Relaxed structures from a DFT study of the aqueous cleavage of the Ge-N bond of Ge(OH)3-NHGeH3 (a cluster model of germanium oxynitride) by OH⁻; 3 further explicit waters

They can include metastable forms and fragments. Learned potentials proposed many of the starting structures.

The reactants' complex (2 Ge, 14 H, 1 N and 7 O atoms, charge -1, singlet), relaxed in B3LYP-D4 in a continuum of water:
24
pbc="F F F"
O -0.601 -1.087 2.93
Ge -0.171 -0.354 1.327
O 1.537 -0.315 1.06
O -0.929 1.281 1.426
N -1.121 -1.274 0.039
Ge -2.996 -1.296 -0.058
O 0.083 2.522 -0.879
O 2.437 2.104 0.54
O 2.425 -0.824 -1.359
O -0.067 0.079 -2.245
H -0.012 -0.77 3.633
H 2.123 1.171 0.77
H -0.672 1.807 0.632
H -0.737 -2.212 -0.101
H -3.635 -1.737 1.275
H -3.352 -2.287 -1.178
H -3.446 0.131 -0.409
H 0.021 1.706 -1.431
H 3.232 1.978 0.001
H 0.978 2.465 -0.466
H 2.081 -0.687 -0.417
H 2.503 -1.783 -1.466
H -0.542 -0.397 -1.515
H 0.861 -0.222 -2.108

The products' complex (2 Ge, 14 H, 1 N and 7 O atoms, charge -1, singlet), relaxed in B3LYP-D4 in a continuum of water:
24
pbc="F F F"
O -0.383 2.034 1.373
Ge 0.471 0.554 1.886
O -0.735 -0.672 2.411
O 1.16 1.159 3.443
N -1.184 2.042 -1.24
Ge -1.534 0.334 -1.948
O 1.41 -2.398 -0.296
O -1.14 -2.688 0.564
O 2.272 1.351 -1.373
O 1.64 -0.05 0.771
H -0.666 2.006 0.404
H -0.892 -1.371 1.729
H 1.655 0.466 3.905
H -2.015 2.636 -1.288
H -2.14 0.419 -3.365
H -0.194 -0.412 -1.983
H -2.531 -0.337 -0.989
H 2.017 -2.988 0.174
H -0.222 -2.66 0.184
H -1.712 -2.341 -0.137
H -0.452 2.515 -1.776
H 1.648 1.048 -2.048
H 2.008 0.841 -0.547
H 1.521 -1.488 0.146

An intermediate (2 Ge, 14 H, 1 N and 7 O atoms, charge -1, singlet), relaxed in B3LYP-D4 in a continuum of water:
24
pbc="F F F"
O -1.304 2.288 1.509
Ge -0.26 1.011 0.703
O 0.778 0.003 1.855
O 1.207 2.2 0.497
N -0.267 0.684 -1.126
Ge -1.838 0.363 -2.089
O 1.255 -1.702 -1.35
O 3.033 -1 0.731
O -1.709 -0.232 0.894
O -0.783 -2.755 0.347
H -0.798 3.113 1.566
H 2.247 -0.587 1.177
H 1.621 2.382 1.353
H 0.331 1.355 -1.611
H -1.513 0.734 -3.55
H -2.199 -1.129 -1.996
H -3.015 1.222 -1.584
H 0.727 -0.859 -1.326
H 0.269 -0.77 2.145
H 1.974 -1.533 -0.702
H -2.136 -0.144 1.758
H -1.17 -1.874 0.582
H -0.043 -2.516 -0.252
H 3.592 -0.253 0.471

An intermediate (2 Ge, 14 H, 1 N and 7 O atoms, charge -1, singlet), relaxed in B3LYP-D4 in a continuum of water:
24
pbc="F F F"
O 1.899 -1.681 1.72
Ge 1.488 -0.075 0.97
O 2.12 0.454 -0.627
O 2.867 0.732 1.946
N -0.033 -1.14 0.03
Ge -1.712 -1.414 0.923
O 0.154 0.945 1.695
O -0.943 2.357 -0.537
O 0.076 0.611 -2.291
O -2.372 -0.336 -2.583
H 2.67 -1.575 2.298
H 1.382 0.507 -1.319
H 3.075 1.604 1.579
H 0.366 -2.056 -0.201
H -2.371 -2.617 0.231
H -2.52 -0.131 0.734
H -1.383 -1.715 2.387
H 0.535 1.57 2.332
H -0.566 1.76 -1.248
H -0.625 1.943 0.291
H -1.437 0.036 -2.49
H 0.368 0.914 -3.162
H -0.2 -0.68 -0.879
H -2.839 -0.013 -1.799

An intermediate (2 Ge, 14 H, 1 N and 7 O atoms, charge -1, singlet), relaxed in B3LYP-D4 in a continuum of water:
24
pbc="F F F"
O -1.2 -2.159 -1.148
Ge -0.182 -0.653 -0.939
O -0.752 0.784 -1.944
O 1.005 -1.213 -2.307
N -1.769 -0.063 0.358
Ge -1.779 -0.851 2.105
O 0.975 -0.449 0.357
O -0.559 3.106 -0.406
O 3.411 -0.795 -0.447
O 1.068 1.874 1.491
H -0.738 -2.745 -1.767
H -0.203 0.821 -2.743
H 1.914 -1.14 -1.971
H -1.717 0.955 0.462
H -0.878 0.021 2.98
H -3.237 -0.831 2.591
H -1.259 -2.283 1.956
H 1.035 0.952 1.049
H 0.031 2.746 0.297
H -0.643 2.351 -1.032
H 2.462 -0.675 -0.087
H 3.689 -1.67 -0.14
H -2.661 -0.249 -0.112
H 1.986 2.167 1.395
